Relaxed point defects in Mg9Si5 (P63/m)

Each is one defect in a periodic cell, named by the atoms that it adds and removes. Nearby atoms may have rearranged, and its site needn't be the most stable one. Unless it was free, the lattice is the bulk crystal's, which may come from another functional.

One interstitial Ag atom (AgMg54Si30, charge +1), relaxed in r2SCAN:
85
Lattice="0 0 12.2886 10.7102 6.1835 0 0 12.3671 0" pbc="T T T"
Mg 5.311 4.238 0.945
Mg 1.01 5.67 0.943
Mg 4.389 8.657 0.928
Si 7.264 12.506 0.866
Si 3.542 2.09 1.016
Mg 0.839 2.529 1.008
Mg 8.12 5.679 1.008
Si 7.128 8.214 1.009
Si 0.065 8.302 1.05
Mg 1.789 10.404 1.025
Mg 8.869 10.393 1.11
Mg 4.612 11.871 1.091
Mg 8.033 14.977 1.1
Si 0.015 0.018 1.202
Si 3.577 6.183 1.187
Mg 2.127 7.865 3.047
Mg 9.229 7.854 3.05
Mg 6.3 9.729 3.04
Mg 9.727 12.943 2.993
Mg 5.345 14.364 3.016
Mg 2.831 4.094 3.056
Si 0.039 4.156 3.065
Si 7.103 4.158 3.081
Mg 5.732 6.585 3.063
Si 3.589 10.254 3.059
Mg 2.207 12.83 3.05
Mg 10.012 16.456 3.071
Ag 7.069 12.269 3.275
Si 3.549 6.179 4.865
Si 0.011 12.369 4.863
Mg 8.844 10.409 5.001
Mg 4.577 11.854 5.006
Mg 7.984 14.854 5.041
Si 3.553 2.079 5.063
Mg 0.85 2.523 5.109
Mg 8.122 5.66 5.114
Si 7.133 8.208 5.083
Mg 1.765 10.381 5.116
Si 10.704 14.438 5.082
Mg 5.307 4.231 5.199
Mg 0.982 5.674 5.163
Mg 4.4 8.645 5.215
Si 7.119 12.378 5.706
Mg 8.97 8.199 7.122
Mg 6.319 9.982 7.137
Mg 2.608 12.895 7.128
Mg 5.474 14.281 7.138
Mg 9.853 16.058 7.135
Mg 2.723 3.676 7.177
Si 0.012 4.132 7.205
Si 7.161 4.143 7.219
Mg 6.185 6.722 7.202
Mg 1.781 8.18 7.188
Si 3.568 10.326 7.199
Mg 9.623 12.87 7.152
Si 0.013 0.019 7.326
Si 3.575 6.207 7.334
Si 7.157 12.38 8.113
Mg 0.753 2.121 9.193
Mg 5.075 4.468 9.2
Mg 1.317 5.745 9.203
Mg 8.521 5.777 9.194
Mg 4.315 8.349 9.184
Si 7.156 8.279 9.187
Mg 1.466 10.691 9.204
Mg 4.709 11.844 9.244
Si 3.589 14.406 9.191
Si 10.672 14.439 9.226
Mg 8.831 10.545 9.267
Mg 7.906 14.738 9.269
Si 7.121 12.338 10.723
Si 0 0.018 11.007
Si 3.559 6.178 10.986
Mg 2.717 3.671 11.21
Si 7.157 4.139 11.231
Mg 6.164 6.701 11.201
Mg 1.817 8.179 11.214
Si 3.573 10.31 11.218
Si 10.709 10.304 11.236
Mg 8.975 8.175 11.273
Mg 6.31 9.884 11.257
Mg 2.589 12.884 11.286
Mg 9.66 12.893 11.342
Mg 5.44 14.317 11.291
Mg 9.886 16.081 11.284

One interstitial Ag atom (AgMg54Si30, charge +3), loosely relaxed in r2SCAN:
85
Lattice="0 0 12.2886 10.7102 6.1835 0 0 12.3671 0" pbc="T T T"
Mg 1.037 5.684 1.044
Mg 4.393 8.711 1.041
Mg 1.755 10.436 1.033
Mg 4.606 11.885 1.017
Si 3.591 2.072 1.108
Mg 0.87 2.51 1.085
Mg 8.183 5.728 1.145
Si 0.025 8.286 1.086
Si 7.128 8.294 1.115
Mg 8.9 10.414 1.097
Mg 8.007 14.849 1.127
Mg 5.301 4.19 1.152
Si 0.052 0.045 1.429
Si 3.614 6.199 1.362
Si 7.194 12.377 1.521
Mg 2.818 3.989 3.089
Si 0.024 4.129 3.096
Mg 5.801 6.663 3.117
Mg 2.092 7.895 3.105
Mg 9.236 7.927 3.116
Mg 6.383 10.188 3.143
Si 3.579 10.308 3.106
Mg 2.262 12.82 3.121
Mg 9.482 12.816 3.12
Mg 5.59 14.039 3.129
Mg 10.04 16.41 3.134
Si 7.175 16.472 3.122
Si 3.56 6.164 4.838
Si 7.165 12.312 4.916
Mg 5.221 4.141 5.031
Mg 8.154 5.725 5.046
Si 0.021 12.369 5.015
Mg 8.047 14.806 5.041
Mg 0.864 2.507 5.123
Mg 1.008 5.655 5.147
Si 0.013 8.232 5.108
Si 7.128 8.238 5.096
Mg 8.918 10.361 5.135
Si 3.552 14.376 5.089
Mg 4.395 8.658 5.19
Mg 1.771 10.375 5.188
Mg 4.564 11.827 5.194
Si 7.099 4.149 6.876
Mg 2.693 3.676 7.121
Mg 8.992 8.163 7.145
Mg 9.726 12.828 7.117
Si 0.011 4.092 7.231
Mg 6.184 6.7 7.248
Mg 1.78 8.177 7.234
Mg 6.272 9.815 7.22
Mg 2.587 12.884 7.204
Si 3.56 6.225 7.298
Si 3.572 10.293 7.275
Mg 5.396 14.418 7.269
Mg 9.755 16.025 7.295
Si 7.087 12.312 7.357
Si 0.018 12.322 7.457
Si 7.142 16.337 9.097
Si 3.475 2.089 9.226
Mg 1.317 5.702 9.235
Mg 8.707 10.639 9.226
Mg 4.862 11.925 9.24
Si 10.69 14.318 9.235
Mg 0.698 2.125 9.275
Mg 4.557 4.669 9.277
Mg 4.271 8.326 9.251
Si 7.182 8.286 9.271
Mg 1.507 10.688 9.262
Mg 7.975 13.866 9.318
Mg 8.809 6.033 9.381
Mg 5.339 14.473 11.149
Si 3.493 6.234 11.191
Si 3.567 10.325 11.231
Mg 9.848 15.989 11.177
Mg 6.12 6.782 11.322
Mg 1.78 8.226 11.253
Mg 6.281 9.855 11.283
Si 10.702 10.305 11.282
Si 0.007 12.335 11.281
Mg 2.615 12.909 11.309
Mg 2.681 3.679 11.36
Ag 7.142 4.226 11.425
Mg 8.973 8.213 11.392
Si 7.051 12.434 11.391
Mg 9.757 12.839 11.41

One interstitial Ag atom (AgMg54Si30, charge -1), relaxed in r2SCAN:
85
Lattice="0 0 12.2886 10.7102 6.1835 0 0 12.3671 0" pbc="T T T"
Si 6.902 12.257 0.771
Mg 1.031 5.67 0.942
Mg 4.374 8.684 0.944
Si 3.482 2.086 1.023
Mg 0.814 2.538 1.016
Mg 5.312 4.2 0.97
Mg 8.093 5.637 1.019
Si 7.124 8.211 1.029
Si 0.035 8.257 1.029
Mg 1.735 10.367 1.014
Mg 8.852 10.453 1.144
Mg 4.421 11.848 1.132
Si 3.601 6.182 1.187
Si 10.695 6.191 1.193
Mg 7.986 14.721 1.158
Mg 9.186 7.868 3.038
Mg 6.292 9.924 2.987
Mg 5.302 14.283 3.009
Mg 2.834 4.091 3.059
Si 7.108 4.12 3.071
Si 0.061 4.179 3.076
Mg 5.78 6.613 3.053
Mg 2.135 7.851 3.05
Si 3.529 10.239 3.069
Mg 2.162 12.842 3.066
Mg 9.856 12.979 3.083
Mg 9.987 16.412 3.063
Ag 7.264 12.453 3.208
Si 3.596 6.184 4.872
Si 10.695 6.188 4.854
Mg 4.599 11.88 4.945
Mg 8.856 10.443 4.994
Mg 8.018 14.782 4.989
Si 3.543 2.077 5.083
Mg 0.848 2.516 5.129
Mg 8.096 5.659 5.084
Si 7.131 8.247 5.065
Si 0.053 8.28 5.11
Mg 1.77 10.407 5.138
Mg 5.323 4.205 5.172
Mg 1.04 5.676 5.192
Mg 4.416 8.685 5.19
Si 7.081 12.331 5.684
Mg 8.95 8.206 7.119
Mg 6.33 10.03 7.123
Mg 2.632 12.895 7.148
Mg 9.665 12.892 7.143
Mg 5.499 14.248 7.109
Mg 9.849 16.072 7.13
Mg 2.748 3.667 7.187
Si 0.027 4.135 7.202
Si 7.163 4.135 7.198
Mg 6.19 6.74 7.19
Mg 1.827 8.206 7.208
Si 3.583 10.335 7.216
Si 0.018 0.033 7.321
Si 3.589 6.205 7.352
Si 7.271 12.425 8.086
Mg 0.745 2.119 9.189
Mg 5.109 4.457 9.215
Mg 1.341 5.757 9.196
Mg 8.499 5.78 9.197
Si 7.141 8.303 9.201
Mg 4.325 8.387 9.196
Mg 1.474 10.669 9.217
Mg 4.78 11.842 9.245
Si 3.616 14.4 9.199
Si 10.699 14.464 9.214
Mg 8.842 10.553 9.26
Mg 7.933 14.742 9.271
Si 7.221 12.376 10.618
Si 3.564 6.175 10.987
Si 10.673 6.192 10.997
Mg 2.718 3.662 11.215
Mg 6.162 6.711 11.227
Mg 1.828 8.189 11.211
Si 3.542 10.318 11.214
Si 10.708 10.311 11.244
Mg 8.949 8.192 11.29
Mg 2.556 12.885 11.263
Mg 9.696 12.899 11.286
Mg 9.851 16.054 11.314
Si 7.138 16.465 11.26
Mg 6.284 10.006 11.353
Mg 5.449 14.231 11.353

One interstitial Ag atom (AgMg54Si30, atomic moments summing to 0.2 μB), relaxed in r2SCAN:
85
Lattice="0 0 12.2886 10.7102 6.1835 0 0 12.3671 0" pbc="T T T"
Si 7.347 12.334 0.824
Mg 5.299 4.265 0.94
Mg 1.039 5.691 0.928
Si 3.544 2.108 1.002
Mg 0.864 2.534 0.999
Mg 8.117 5.666 1.015
Si 7.154 8.216 1.018
Si 0.064 8.306 1.049
Mg 4.417 8.701 0.955
Mg 1.801 10.404 1.027
Mg 8.965 10.333 1.092
Mg 4.66 11.92 1.12
Si 0.019 0.018 1.178
Si 3.595 6.227 1.237
Mg 7.997 14.88 1.153
Mg 9.241 7.85 3.045
Mg 6.365 9.872 3.016
Mg 2.215 12.842 3.047
Mg 9.727 12.93 2.989
Si 0.072 4.162 3.067
Mg 2.84 4.157 3.076
Si 7.082 4.173 3.08
Mg 5.762 6.626 3.073
Mg 2.118 7.896 3.056
Si 3.599 10.286 3.052
Mg 5.234 14.447 3.054
Mg 10.012 16.426 3.061
Ag 7.033 12.521 3.235
Si 0.014 12.369 4.832
Si 3.561 6.227 4.921
Mg 8.891 10.405 5.013
Mg 4.597 11.908 4.981
Mg 7.991 14.818 4.991
Si 3.533 2.114 5.105
Mg 0.845 2.521 5.133
Mg 8.126 5.666 5.103
Si 7.143 8.233 5.061
Si 0.01 8.264 5.074
Mg 1.773 10.389 5.108
Mg 5.303 4.264 5.217
Mg 0.99 5.689 5.172
Mg 4.422 8.714 5.167
Si 7.142 12.303 5.67
Mg 8.96 8.208 7.132
Mg 6.313 10.007 7.124
Mg 2.611 12.897 7.135
Mg 9.612 12.876 7.136
Mg 5.468 14.286 7.139
Mg 9.857 16.053 7.118
Mg 2.711 3.697 7.201
Si 0.005 4.137 7.206
Si 7.165 4.148 7.209
Mg 6.173 6.751 7.186
Mg 1.803 8.197 7.178
Si 3.57 10.336 7.198
Si 0.009 0.025 7.301
Si 3.574 6.218 7.399
Si 7.137 12.407 8.081
Mg 0.747 2.131 9.186
Mg 5.085 4.493 9.204
Mg 1.317 5.772 9.21
Mg 8.51 5.777 9.187
Si 7.147 8.3 9.193
Mg 4.31 8.382 9.201
Mg 1.471 10.681 9.199
Mg 4.72 11.852 9.238
Si 3.579 14.415 9.189
Si 10.675 14.447 9.222
Mg 8.814 10.578 9.259
Mg 7.913 14.745 9.265
Si 7.108 12.41 10.682
Si 0.001 0.012 10.985
Si 3.564 6.197 11.039
Mg 2.719 3.68 11.184
Si 0.024 4.126 11.212
Si 7.153 4.132 11.247
Mg 6.174 6.722 11.218
Mg 1.819 8.204 11.22
Si 3.592 10.326 11.228
Mg 8.98 8.173 11.253
Mg 6.338 9.948 11.3
Mg 2.592 12.877 11.284
Mg 5.414 14.343 11.255
Mg 9.874 16.073 11.306
Mg 9.649 12.89 11.352

One interstitial Ag atom (AgMg54Si30, charge +2, atomic moments summing to 0.4 μB), relaxed in r2SCAN:
85
Lattice="0 0 12.2886 10.7102 6.1835 0 0 12.3671 0" pbc="T T T"
Mg 5.306 4.245 0.946
Mg 1.013 5.667 0.937
Mg 4.395 8.665 0.938
Si 7.285 12.484 0.858
Si 3.54 2.097 1.022
Mg 0.84 2.529 1.012
Mg 8.123 5.674 1.005
Si 7.132 8.203 1.018
Si 0.056 8.295 1.042
Mg 1.791 10.403 1.027
Mg 8.881 10.374 1.107
Mg 4.604 11.879 1.079
Mg 8.023 14.981 1.093
Si 0.022 0.016 1.192
Si 3.576 6.19 1.188
Mg 2.136 7.863 3.049
Mg 9.235 7.852 3.049
Mg 6.321 9.725 3.041
Mg 9.74 12.936 2.99
Mg 5.334 14.383 3.02
Mg 2.831 4.101 3.058
Si 0.037 4.152 3.065
Si 7.098 4.158 3.077
Mg 5.732 6.587 3.066
Si 3.616 10.274 3.061
Mg 2.218 12.838 3.052
Mg 10.01 16.459 3.063
Ag 7.062 12.293 3.282
Si 3.552 6.186 4.875
Si 0.016 12.373 4.857
Mg 8.853 10.4 5.009
Mg 4.579 11.871 5.019
Mg 7.982 14.869 5.036
Si 3.557 2.086 5.069
Mg 0.854 2.523 5.11
Mg 8.128 5.661 5.116
Si 7.14 8.21 5.088
Mg 1.772 10.385 5.109
Si 10.708 14.436 5.068
Mg 5.306 4.236 5.202
Mg 0.987 5.666 5.165
Mg 4.412 8.653 5.213
Si 7.148 12.38 5.727
Mg 8.97 8.196 7.124
Mg 2.601 12.897 7.124
Mg 5.472 14.288 7.143
Mg 9.851 16.054 7.125
Mg 2.72 3.672 7.182
Si 0.012 4.126 7.208
Si 7.159 4.148 7.215
Mg 6.182 6.725 7.2
Mg 1.783 8.178 7.182
Mg 6.327 9.966 7.15
Si 3.572 10.329 7.201
Mg 9.638 12.862 7.153
Si 0.008 0.017 7.312
Si 3.574 6.2 7.336
Si 7.146 12.382 8.139
Mg 0.749 2.117 9.192
Mg 5.071 4.471 9.198
Mg 1.314 5.741 9.202
Mg 8.519 5.778 9.191
Mg 4.31 8.344 9.186
Si 7.157 8.277 9.196
Mg 1.46 10.691 9.2
Mg 4.672 11.843 9.24
Si 3.582 14.403 9.195
Si 10.659 14.432 9.217
Mg 8.835 10.533 9.267
Mg 7.894 14.766 9.261
Si 7.103 12.343 10.724
Si 3.545 6.177 10.99
Si 10.704 6.191 10.998
Mg 2.714 3.668 11.207
Si 7.146 4.14 11.226
Mg 6.156 6.7 11.205
Mg 1.811 8.181 11.212
Si 3.576 10.311 11.223
Si 10.706 10.295 11.231
Mg 8.976 8.163 11.275
Mg 6.312 9.866 11.258
Mg 2.578 12.883 11.292
Mg 9.674 12.884 11.33
Mg 5.424 14.329 11.283
Mg 9.877 16.073 11.28
